Relaxed point defects in BaSr2AlO4F (I4/mcm)

Each is one defect in a periodic cell, named by the atoms that it adds and removes. Nearby atoms may have rearranged, and its site needn't be the most stable one. Unless it was free, the lattice is the bulk crystal's, which may come from another functional.

Al in place of one O atom (Al9Ba8F8O31Sr16, charge +3), relaxed in r2SCAN:
72
Lattice="-6.9011 -6.9011 0 6.9011 -6.9011 0 0 0 11.2063" pbc="T T T"
F 6.894 -6.902 0.01
F 3.45 -3.458 0.009
O 1.001 -11.292 1.622
O -0.941 -9.353 1.621
O -2.562 -6.013 1.6
O -4.455 -7.907 1.659
O 2.514 -7.837 1.669
O 0.981 -4.396 1.666
O -0.946 -2.469 1.665
O 4.541 -5.811 1.806
Al 0.03 -10.322 2.699
Ba -0.327 -6.686 2.704
Ba -3.235 -3.78 2.703
Ba -3.439 -10.224 2.774
Al -3.509 -6.959 2.8
Ba -6.773 -6.888 2.773
Al 3.558 -6.792 2.757
Al 0.037 -3.413 2.8
Al 2.026 -8.327 3.34
O 3.923 -8.167 3.872
O -2.513 -7.868 3.946
O 2.184 -6.429 3.873
O -4.419 -5.964 3.945
O -0.958 -4.407 3.927
O 0.953 -2.496 3.991
O -0.731 -11.083 4.068
F 6.824 -6.918 5.523
F 3.434 -3.528 5.523
F 3.412 -10.366 5.645
Sr -4.645 -8.096 5.63
F -0.015 -6.939 5.645
Sr 1.131 -4.649 5.608
Sr -1.2 -2.32 5.608
Sr 1.199 -11.57 5.672
Sr -1.218 -9.154 5.672
Sr -2.315 -5.765 5.663
Sr 4.686 -5.665 5.708
Sr 2.332 -8.019 6.083
O 0.893 -9.458 7.214
O -0.958 -4.409 7.214
O 0.941 -2.509 7.23
O -0.996 -11.349 7.287
O -2.53 -7.881 7.253
O 4.468 -7.777 7.279
O -4.431 -5.982 7.253
O 2.574 -5.884 7.28
Al -0.028 -10.38 8.413
Al -3.475 -6.926 8.408
Ba -0.06 -6.888 8.436
Ba -3.436 -3.51 8.434
Al -0.008 -3.459 8.383
Ba 3.42 -3.429 8.417
Ba 0.021 -0.031 8.419
Al 3.511 -6.841 8.474
O 2.5 -7.852 9.523
O -2.503 -5.953 9.54
O 0.962 -11.3 9.561
O -0.949 -9.391 9.561
O -4.416 -7.867 9.578
O 0.928 -4.423 9.554
O -0.973 -2.523 9.553
O 4.411 -5.94 9.677
Sr 1.162 -9.189 11.112
Sr -2.307 -8.08 11.15
Sr -1.154 -4.604 11.114
Sr -1.142 -11.494 11.17
Sr 4.66 -8.098 11.166
F -0.004 -6.884 11.201
Sr -4.63 -5.758 11.15
Sr 2.253 -5.693 11.166
F -3.433 -3.454 11.201
Sr 1.155 -2.295 11.185

Al in place of one O atom (Al9Ba8F8O31Sr16, charge -1), relaxed in r2SCAN:
72
Lattice="-6.9011 -6.9011 0 6.9011 -6.9011 0 0 0 11.2063" pbc="T T T"
F 3.423 -10.368 0.035
Sr 4.608 -8.085 0.028
F -0.017 -6.928 0.035
Sr 2.267 -5.744 0.027
Sr 1.104 -9.247 0.062
O 0.64 -11.652 1.408
O -1.301 -9.709 1.409
O -4.469 -7.919 1.62
O 4.292 -6.059 1.613
O -2.584 -6.038 1.565
O 1.014 -4.328 1.651
O -0.876 -2.436 1.651
O 2.386 -7.966 1.923
Al -0.128 -10.479 2.526
Ba -0.195 -6.583 2.74
Ba -3.13 -3.645 2.736
Al -3.517 -6.968 2.768
Ba 6.877 -6.901 2.796
Ba 3.451 -3.475 2.797
Al 0.088 -3.363 2.82
Al 3.442 -6.911 2.939
Al 1.425 -8.932 3.38
O -2.524 -7.853 3.931
O -4.405 -5.977 3.93
O -0.886 -11.239 3.971
O 4.553 -7.734 4.046
O 2.618 -5.8 4.047
O -0.874 -4.322 4.003
O 1.006 -2.447 4.011
Sr 1.259 -11.456 5.505
Sr -1.105 -9.094 5.507
F -3.412 -10.293 5.624
Sr -4.584 -8.034 5.61
F -6.843 -6.863 5.624
Sr -2.264 -5.714 5.649
Sr 4.689 -5.664 5.603
Sr 1.205 -4.581 5.646
Sr -1.132 -2.245 5.646
F -0.019 -6.756 5.747
F -3.305 -3.47 5.75
Sr 2.402 -7.948 5.88
O 0.979 -9.371 7.229
O -2.475 -7.828 7.231
O -4.379 -5.927 7.23
O -0.941 -11.292 7.261
O 4.473 -7.814 7.338
O 2.535 -5.878 7.339
O -0.947 -4.397 7.271
O 0.966 -2.485 7.295
Ba 0.018 -13.769 8.373
Ba -3.417 -10.334 8.373
Al 0.027 -10.325 8.376
Al -3.439 -6.889 8.388
Ba -0.015 -6.902 8.438
Ba -3.452 -3.466 8.438
Al -0.008 -3.458 8.428
Al 3.46 -6.892 8.468
O 0.987 -11.285 9.52
O -0.935 -9.365 9.52
O -4.4 -7.849 9.53
O -2.487 -5.935 9.546
O 2.488 -7.864 9.616
O 4.382 -5.97 9.611
O 0.905 -4.442 9.596
O -0.992 -2.545 9.596
Sr -1.229 -11.579 11.088
F 3.341 -3.491 11.088
F -0.041 -0.109 11.087
Sr -2.343 -8.124 11.17
Sr -4.675 -5.794 11.17
Sr -1.18 -4.631 11.177
Sr 1.145 -2.305 11.171

Al in place of one O atom (Al9Ba8F8O31Sr16, charge -3), relaxed in r2SCAN:
72
Lattice="-6.9011 -6.9011 0 6.9011 -6.9011 0 0 0 11.2063" pbc="T T T"
Sr 4.624 -8.04 0.014
Sr 2.311 -5.729 0.015
Sr 1.15 -9.201 0.133
O 2.64 -7.714 1.295
O 0.689 -11.608 1.445
O -1.256 -9.661 1.445
O -4.478 -7.926 1.625
O -2.602 -6.058 1.558
O 1.001 -4.331 1.638
O -0.879 -2.447 1.638
O 4.391 -5.959 1.72
Al -0.091 -10.444 2.599
Ba -0.166 -6.677 2.737
Ba -3.224 -3.615 2.73
Al -3.526 -6.977 2.778
Ba 6.808 -6.869 2.796
Ba 3.483 -3.544 2.798
Al 0.069 -3.381 2.814
Al 3.295 -7.057 2.898
Al 1.369 -8.988 3.631
O -2.537 -7.861 3.949
O -4.409 -5.99 3.949
O -0.95 -11.302 3.957
O 4.584 -7.735 4.026
O 2.616 -5.769 4.027
O -0.891 -4.339 3.994
O 0.989 -2.464 4.012
Sr 4.65 -5.702 5.545
Sr 1.206 -11.471 5.556
F -3.445 -10.292 5.635
Sr -1.121 -9.148 5.557
Sr -4.588 -8.038 5.595
F -6.842 -6.897 5.633
Sr -2.269 -5.718 5.641
Sr 1.2 -4.59 5.615
Sr -1.143 -2.251 5.616
F -0.029 -6.741 5.794
F -3.29 -3.48 5.795
Sr 2.393 -7.955 5.869
O -0.954 -11.305 7.267
O 0.977 -9.375 7.334
O -2.478 -7.824 7.256
O 4.515 -7.785 7.316
O -4.375 -5.931 7.254
O 2.563 -5.836 7.318
O -0.952 -4.401 7.267
O 0.964 -2.486 7.286
Ba 0.019 -13.768 8.371
Al 0.001 -10.35 8.419
Ba -3.416 -10.333 8.37
Ba 3.422 -10.338 8.448
Al -3.436 -6.887 8.407
Ba 0.015 -6.928 8.449
Al 3.49 -6.861 8.431
Al -0.011 -3.461 8.415
O 0.954 -11.337 9.54
O -0.986 -9.399 9.54
O -4.402 -7.852 9.542
O 2.497 -7.856 9.499
O -2.489 -5.937 9.563
O 4.413 -5.939 9.589
O 0.909 -4.436 9.576
O -0.986 -2.542 9.575
F 3.356 -3.46 11.095
F -0.01 -0.094 11.094
Sr -1.217 -11.568 11.162
Sr -2.341 -8.125 11.193
F -0.053 -6.915 11.202
Sr -4.676 -5.792 11.192
Sr -1.182 -4.634 11.203
F -3.465 -3.504 11.2
Sr 1.137 -2.313 11.186

Al in place of one O atom (Al9Ba8F8O31Sr16, charge +2, atomic moments summing to 0.4 μB), relaxed in r2SCAN:
72
Lattice="-6.9011 -6.9011 0 6.9011 -6.9011 0 0 0 11.2063" pbc="T T T"
Sr 4.628 -8.092 0.001
F 3.43 -10.354 0.061
F -0.006 -6.936 0.064
O 0.835 -11.419 1.547
O -1.23 -9.585 1.497
O -4.443 -7.88 1.637
O -2.521 -5.976 1.649
O 4.339 -6.01 1.635
O 0.948 -4.401 1.663
O -0.95 -2.496 1.66
O 2.421 -7.978 1.895
Al -0.216 -10.482 2.578
Al -3.499 -6.954 2.803
Ba -0.261 -6.593 2.782
Ba -3.126 -3.707 2.794
Al 0.056 -3.388 2.808
Ba 3.38 -3.446 2.796
Ba 0.019 -0.031 2.805
Al 3.507 -6.871 2.916
Al 1.553 -8.814 3.167
O -2.486 -7.852 3.947
O -4.393 -5.935 3.946
O -0.849 -11.187 4.035
O 4.495 -7.806 4.025
O 2.502 -5.943 4.019
O -0.921 -4.376 3.953
O 0.976 -2.467 3.986
Sr 1.202 -11.553 5.643
F -3.444 -10.347 5.607
Sr -1.209 -9.162 5.646
Sr -4.616 -8.069 5.634
F -6.877 -6.884 5.619
F 0.014 -6.922 5.573
Sr 4.662 -5.698 5.643
Sr 1.181 -4.614 5.648
F -3.424 -3.453 5.609
Sr -2.291 -5.752 5.682
Sr -1.139 -2.267 5.653
Sr 2.414 -7.969 5.896
O 0.948 -9.41 7.182
O -2.498 -7.847 7.248
O -4.394 -5.945 7.244
O -0.948 -4.417 7.246
O -0.96 -11.316 7.254
O 4.437 -7.839 7.323
O 2.513 -5.926 7.317
O 0.958 -2.502 7.267
Al 0.006 -10.35 8.372
Al -3.46 -6.905 8.409
Ba -0.024 -6.895 8.419
Ba -3.435 -3.479 8.425
Al -0.004 -3.462 8.41
Ba 3.436 -3.45 8.404
Ba 0.005 -0.011 8.41
Al 3.46 -6.894 8.474
O 0.977 -11.286 9.531
O -0.935 -9.376 9.523
O -4.418 -7.853 9.558
O 2.485 -7.869 9.607
O 4.387 -5.963 9.621
O -2.502 -5.946 9.559
O 0.919 -4.437 9.578
O -0.976 -2.528 9.576
Sr -1.219 -11.562 11.107
Sr 1.102 -9.246 11.107
Sr -1.163 -4.614 11.126
Sr -2.339 -8.098 11.155
Sr -4.646 -5.763 11.175
Sr 2.258 -5.725 11.205
F 3.374 -3.481 11.154
Sr 1.152 -2.29 11.172
F -0.024 -0.037 11.186

Al in place of one O atom (Al9Ba8F8O31Sr16, charge +4, atomic moments summing to 0.4 μB), relaxed in r2SCAN:
72
Lattice="-6.9011 -6.9011 0 6.9011 -6.9011 0 0 0 11.2063" pbc="T T T"
F 3.401 -10.374 0.034
F -0.022 -6.951 0.034
F 6.841 -6.949 0.007
F 3.401 -3.511 0.006
O 0.943 -11.354 1.627
O -1.003 -9.41 1.625
O -2.541 -5.991 1.643
O 0.918 -4.452 1.65
O -4.441 -7.891 1.655
O 2.91 -7.442 1.651
O -1.002 -2.532 1.65
O 5.086 -5.268 2.054
Al -0.467 -10.819 2.504
Ba -0.326 -6.809 2.736
Al 3.99 -6.362 2.71
Ba -3.359 -3.776 2.737
Ba -3.63 -10.123 2.809
Ba -6.672 -7.08 2.808
Al -3.491 -6.941 2.812
Al -0.048 -3.498 2.789
Al 2.53 -7.82 3.345
O 4.304 -7.796 3.821
O 2.555 -6.047 3.82
O -1.02 -4.469 3.93
O -2.527 -7.872 3.958
O -4.422 -5.978 3.958
O 0.897 -2.553 3.97
O -0.664 -11.016 4.207
F 3.349 -10.284 5.518
F 0.067 -7.002 5.518
F 6.845 -6.947 5.568
Sr 1.124 -4.653 5.613
F 3.406 -3.507 5.566
Sr -1.204 -2.328 5.613
Sr 1.175 -11.618 5.687
Sr -1.266 -9.178 5.687
Sr -4.656 -8.107 5.674
Sr -2.332 -5.782 5.65
Sr 4.66 -5.692 5.754
Sr 2.275 -8.077 6.137
O 0.854 -9.498 7.175
O -0.997 -4.448 7.189
O 0.904 -2.546 7.215
O -2.544 -7.887 7.269
O 4.42 -7.828 7.29
O -4.438 -5.996 7.269
O 2.524 -5.932 7.289
O -1.04 -11.392 7.371
Al -0.033 -10.384 8.407
Al -3.494 -6.944 8.427
Ba -0.108 -6.917 8.443
Ba -3.467 -3.559 8.441
Al -0.053 -3.503 8.359
Ba 3.372 -3.448 8.403
Ba 0.002 -0.078 8.407
Al 3.45 -6.902 8.48
O 2.426 -7.926 9.506
O 0.878 -4.458 9.525
O -1.008 -2.572 9.525
O 0.961 -11.299 9.558
O -0.948 -9.391 9.558
O -4.449 -7.9 9.573
O -2.532 -5.982 9.57
O 4.326 -6.025 9.712
Sr -1.172 -11.523 10.949
Sr 4.646 -8.194 11.093
Sr 2.156 -5.708 11.094
Sr -1.195 -4.645 11.143
Sr 1.103 -9.248 11.175
Sr -2.336 -8.121 11.16
Sr -4.671 -5.788 11.16
Sr 1.114 -2.335 11.153

Al in place of one O atom (Al9Ba8F8O31Sr16, charge -2, atomic moments summing to 0.4 μB), relaxed in r2SCAN:
72
Lattice="-6.9011 -6.9011 0 6.9011 -6.9011 0 0 0 11.2063" pbc="T T T"
Sr 4.595 -8.057 0.039
F -0.041 -6.918 0.002
Sr 2.295 -5.757 0.039
F -3.467 -3.493 0.001
Sr 1.128 -9.225 0.079
O 0.689 -11.6 1.435
O -1.25 -9.666 1.434
O 2.542 -7.814 1.492
O -4.474 -7.921 1.624
O -2.593 -6.045 1.56
O 1.003 -4.331 1.642
O -0.881 -2.444 1.642
O 4.36 -5.992 1.685
Al -0.108 -10.459 2.582
Ba -0.171 -6.627 2.723
Ba -3.177 -3.619 2.717
Al -3.521 -6.97 2.773
Ba 6.839 -6.88 2.793
Ba 3.471 -3.514 2.794
Al 0.077 -3.371 2.814
Al 3.358 -6.993 2.916
Al 1.39 -8.966 3.575
O -2.528 -7.853 3.94
O -4.405 -5.978 3.939
O -0.931 -11.281 3.963
O 4.583 -7.725 4.029
O 2.628 -5.767 4.029
O -0.889 -4.335 3.986
O 0.994 -2.457 4.011
Sr 1.224 -11.477 5.539
Sr -1.125 -9.128 5.538
F -3.431 -10.29 5.632
Sr -4.589 -8.037 5.603
F -6.841 -6.881 5.631
Sr -2.269 -5.718 5.641
Sr 4.663 -5.687 5.569
Sr 1.203 -4.589 5.625
Sr -1.139 -2.248 5.626
F -0.026 -6.757 5.764
F -3.306 -3.475 5.764
Sr 2.396 -7.956 5.892
O -2.479 -7.828 7.246
O -4.38 -5.932 7.244
O -0.95 -11.304 7.264
O 0.976 -9.378 7.291
O 4.496 -7.799 7.327
O 2.55 -5.858 7.327
O -0.95 -4.402 7.268
O 0.963 -2.487 7.29
Ba 0.012 -13.776 8.38
Ba 3.439 -10.355 8.44
Ba -3.423 -10.339 8.379
Al 0.009 -10.344 8.4
Al -3.441 -6.89 8.4
Ba -0.001 -6.913 8.442
Al -0.009 -3.461 8.422
Al 3.476 -6.876 8.451
O 0.967 -11.316 9.532
O -0.963 -9.387 9.534
O -4.404 -7.853 9.539
O 2.489 -7.865 9.548
O 4.395 -5.955 9.608
O -2.49 -5.938 9.556
O 0.911 -4.439 9.587
O -0.989 -2.542 9.587
Sr -1.223 -11.575 11.14
F 3.355 -3.479 11.105
F -0.028 -0.095 11.105
Sr -2.342 -8.125 11.182
Sr -4.674 -5.792 11.183
Sr -1.178 -4.63 11.181
Sr 1.141 -2.31 11.18

Al in place of one Ba atom (Al9Ba7F8O32Sr16, charge +1), loosely relaxed in r2SCAN:
72
Lattice="-6.9011 -6.9011 0 6.9011 -6.9011 0 0 0 11.2063" pbc="T T T"
Sr -1.225 -11.569 0.009
F 0.018 -6.96 0.001
F -3.537 -10.233 0.066
Sr 4.646 -8.035 0.063
Sr 1.051 -2.196 0.07
O -2.531 -6.175 1.537
O 4.233 -5.885 1.61
O 0.958 -4.415 1.638
O -1.036 -2.64 1.603
O 1.156 -11.35 1.681
O -0.967 -9.572 1.65
O 2.461 -7.923 1.683
O -5.069 -7.254 1.955
Al 0.048 -10.414 2.784
Al -3.504 -6.857 2.809
Ba -0.019 -6.934 2.801
Al 3.427 -6.919 2.803
Al -5.877 -5.881 2.795
Ba 3.332 -3.584 2.797
Al -0.021 -3.475 2.797
Ba -3.355 -3.354 2.787
O -0.35 -11.981 3.632
O -2.664 -7.87 3.945
O -4.444 -5.753 3.91
O -1.024 -4.447 3.914
O 4.263 -7.941 3.991
O 2.482 -5.941 3.959
O 1.021 -2.668 3.982
O 0.729 -9.445 4.059
F -3.334 -10.436 5.528
Sr 4.7 -5.848 5.521
Sr -1.127 -2.259 5.529
F 3.437 -10.338 5.617
Sr -4.671 -8.122 5.584
Sr 2.254 -8.058 5.608
F -0.059 -6.887 5.595
Sr 1.162 -4.637 5.615
Sr 1.169 -11.488 5.749
Sr -1.214 -9.12 5.682
F -6.844 -6.947 5.689
Sr -2.3 -5.692 5.656
O -0.946 -11.296 7.18
O -2.524 -7.882 7.242
O 4.438 -7.835 7.226
O 2.484 -5.975 7.232
O -0.966 -4.366 7.24
O 0.929 -9.367 7.269
O -4.391 -5.953 7.25
O 1.014 -2.528 7.261
Al -0.021 -10.358 8.398
Al -3.453 -6.923 8.4
Ba 0.023 -6.878 8.397
Al 3.465 -6.897 8.39
Ba 3.419 -3.489 8.402
Ba -3.407 -3.405 8.4
Al 0.009 -3.439 8.409
Ba -0.017 -0.017 8.403
O -2.463 -5.978 9.534
O 4.376 -5.896 9.54
O 0.946 -11.297 9.55
O -0.974 -9.423 9.556
O 2.532 -7.863 9.562
O -4.391 -7.843 9.62
O 0.927 -4.422 9.568
O -0.929 -2.463 9.57
F -0.045 -13.741 11.12
Sr -2.21 -8.123 11.118
Sr -4.583 -5.725 11.052
Sr 1.214 -9.207 11.152
Sr 2.267 -5.738 11.189
Sr -1.156 -4.642 11.189
F -3.432 -3.466 11.175

Al in place of one Sr atom (Al9Ba8F8O32Sr15, charge +1), loosely relaxed in r2SCAN:
72
Lattice="-6.9011 -6.9011 0 6.9011 -6.9011 0 0 0 11.2063" pbc="T T T"
Sr -0.992 -11.49 0.001
F -3.243 -10.285 -0.001
Al 0.986 -8.468 0
Sr 4.564 -8.084 0.001
Sr -2.266 -7.993 0.001
F 0.095 -6.835 0
Sr -4.62 -5.703 0
Sr 2.363 -5.578 0.001
Sr -1.16 -4.568 0.001
Sr 1.16 -2.242 0.001
F -0.025 -0.025 -0.001
O -0.255 -9.151 1.328
O 2.262 -7.831 1.399
O -4.376 -7.887 1.63
O -2.46 -5.985 1.638
O 4.326 -6.011 1.609
O 0.957 -4.351 1.646
O -0.98 -2.479 1.641
O 0.909 -11.532 1.727
Al 0.15 -10.287 2.716
Al 3.322 -6.951 2.721
Al -3.444 -6.929 2.796
Ba 6.839 -6.888 2.797
Ba -0.029 -6.826 2.849
Ba -3.45 -3.506 2.754
Ba 3.389 -3.471 2.811
Al -0.021 -3.413 2.804
O -1.036 -11.099 3.824
O -2.457 -7.923 3.895
O 4.264 -7.921 3.881
O 2.429 -5.964 3.91
O 1.081 -9.433 3.951
O -4.361 -5.984 3.992
O -0.972 -4.38 3.961
O 0.934 -2.477 3.976
Sr 1.199 -11.501 5.605
Sr -1.135 -9.192 5.604
Sr -4.634 -8.059 5.603
Sr 2.288 -8.079 5.604
F -0.013 -6.904 5.602
F 6.799 -6.827 5.602
Sr -2.292 -5.75 5.604
Sr 4.572 -5.675 5.604
Sr 1.113 -4.601 5.603
F -3.433 -3.491 5.602
F 3.406 -3.468 5.602
Sr -1.225 -2.276 5.604
O -4.36 -5.985 7.214
O -0.971 -4.38 7.246
O 0.935 -2.478 7.231
O 1.081 -9.432 7.256
O -2.456 -7.923 7.311
O 4.264 -7.921 7.327
O 2.429 -5.963 7.297
O -1.037 -11.099 7.382
Al -3.444 -6.93 8.41
Ba 6.839 -6.888 8.405
Ba -0.029 -6.826 8.354
Ba -3.45 -3.507 8.447
Ba 3.389 -3.47 8.392
Al -0.021 -3.413 8.403
Al 0.15 -10.286 8.489
Al 3.321 -6.951 8.485
O 0.908 -11.531 9.48
O -4.376 -7.887 9.576
O -2.461 -5.985 9.568
O 4.325 -6.011 9.597
O 0.957 -4.351 9.561
O -0.98 -2.479 9.565
O 2.261 -7.83 9.807
O -0.254 -9.151 9.878
F -3.428 -3.483 11.205

One F vacancy (Al16Ba16F15O64Sr32, charge +1), relaxed in r2SCAN:
143
Lattice="-13.8022 0 0 0 -13.8022 0 -6.9011 -6.9011 11.2063" pbc="T T T"
Sr -11.43 -12.595 0
Sr -4.623 -12.638 0
Sr -8.045 -11.508 0.001
Sr -1.207 -11.431 0.001
F -3.46 -10.355 0
F -10.355 -10.342 0
Sr -12.637 -9.18 0
Sr -5.739 -9.182 0
Sr -9.181 -8.064 0.001
Sr -2.294 -8.046 0.001
F -6.901 -6.902 0.001
F 0 -6.902 0.001
Sr -11.508 -5.757 0
Sr -4.621 -5.739 0
Sr -8.064 -4.621 0.001
Sr -1.165 -4.623 0.001
F -3.448 -3.461 0.001
F -10.342 -3.448 0
Sr -12.595 -2.372 0.001
Sr -5.757 -2.295 0
Sr -9.179 -1.165 0.001
Sr -2.372 -1.208 0.001
F -6.901 0 0.001
O -4.402 -14.757 1.636
O -11.384 -14.683 1.606
O -2.417 -12.923 1.607
O -9.4 -12.849 1.636
O -12.922 -11.385 1.607
O -5.943 -11.309 1.642
O -14.756 -9.4 1.637
O -7.855 -9.402 1.641
O -11.308 -7.859 1.641
O -4.4 -7.856 1.641
O -9.402 -5.947 1.641
O -2.494 -5.944 1.641
O -12.849 -4.403 1.637
O -5.947 -4.401 1.642
O -7.859 -2.494 1.641
O -14.682 -2.417 1.607
Al -10.376 -13.79 2.792
Ba -6.901 -13.802 2.803
Al -3.426 -13.815 2.792
Al -13.814 -10.377 2.793
Al -6.9 -10.354 2.802
Ba -10.342 -10.344 2.813
Ba -3.458 -10.343 2.813
Ba -13.803 -6.902 2.802
Al -10.354 -6.903 2.801
Ba -6.901 -6.901 2.802
Al -3.449 -6.9 2.801
Ba -10.344 -3.46 2.813
Ba -3.46 -3.459 2.813
Al -13.79 -3.426 2.793
Al -6.903 -3.449 2.802
Ba -13.802 -13.803 2.888
O -9.427 -14.767 3.94
O -4.375 -12.839 3.94
O -12.838 -9.428 3.94
O -14.767 -4.375 3.94
O -2.494 -14.773 3.965
O -11.308 -12.833 3.966
O -14.772 -11.309 3.966
O -7.854 -11.309 3.964
O -5.939 -9.404 3.96
O -9.404 -7.864 3.958
O -2.494 -7.854 3.964
O -11.308 -5.949 3.963
O -4.399 -5.939 3.958
O -7.865 -4.398 3.959
O -12.833 -2.495 3.966
O -5.949 -2.494 3.964
Sr -14.965 -16.095 5.613
Sr -8.07 -16.09 5.602
Sr -11.51 -14.965 5.614
Sr -4.613 -14.971 5.606
F -13.802 -13.803 5.614
F -6.901 -13.803 5.604
Sr -16.095 -12.641 5.613
Sr -9.189 -12.634 5.605
Sr -12.64 -11.51 5.614
Sr -5.732 -11.515 5.602
F -10.352 -10.352 5.604
F -3.451 -10.352 5.603
Sr -14.971 -9.189 5.605
Sr -8.063 -9.194 5.594
Sr -11.514 -8.07 5.602
Sr -4.609 -8.063 5.594
F -13.802 -6.902 5.604
F -6.901 -6.901 5.594
Sr -16.09 -5.733 5.602
Sr -9.193 -5.739 5.594
Sr -12.633 -4.614 5.605
Sr -5.739 -4.609 5.594
F -10.352 -3.451 5.603
F -3.451 -3.451 5.604
O -14.755 -18.21 7.243
O -7.87 -18.209 7.241
O -12.839 -16.306 7.248
O -16.304 -14.765 7.249
O -9.395 -14.755 7.245
O -18.209 -12.85 7.244
O -11.3 -12.84 7.249
O -14.765 -11.3 7.248
O -12.85 -9.395 7.244
O -5.931 -9.396 7.242
O -9.395 -7.871 7.242
O -18.209 -5.931 7.242
O -5.936 -16.329 7.267
O -7.865 -11.276 7.267
O -16.329 -7.865 7.267
O -11.276 -5.937 7.268
Ba -6.901 -6.901 8.319
Al -13.801 -17.256 8.405
Al -6.913 -17.278 8.415
Ba -17.243 -17.245 8.394
Ba -10.36 -17.244 8.394
Al -17.254 -13.804 8.406
Ba -13.802 -13.803 8.405
Al -10.35 -13.801 8.406
Ba -6.901 -13.803 8.405
Ba -17.245 -10.361 8.394
Al -13.804 -10.35 8.405
Ba -10.361 -10.36 8.394
Al -6.889 -10.327 8.415
Al -17.278 -6.889 8.415
Ba -13.802 -6.902 8.405
Al -10.327 -6.914 8.415
O -6.022 -18.287 9.601
O -12.845 -18.21 9.566
O -14.757 -16.303 9.566
O -7.855 -16.301 9.57
O -18.21 -14.76 9.566
O -11.302 -14.757 9.567
O -16.303 -12.848 9.567
O -9.395 -12.845 9.566
O -12.848 -11.302 9.566
O -5.948 -11.304 9.571
O -14.76 -9.395 9.565
O -7.781 -9.319 9.601
O -11.304 -7.856 9.571
O -18.287 -7.78 9.601
O -9.318 -6.022 9.601
O -16.301 -5.948 9.571
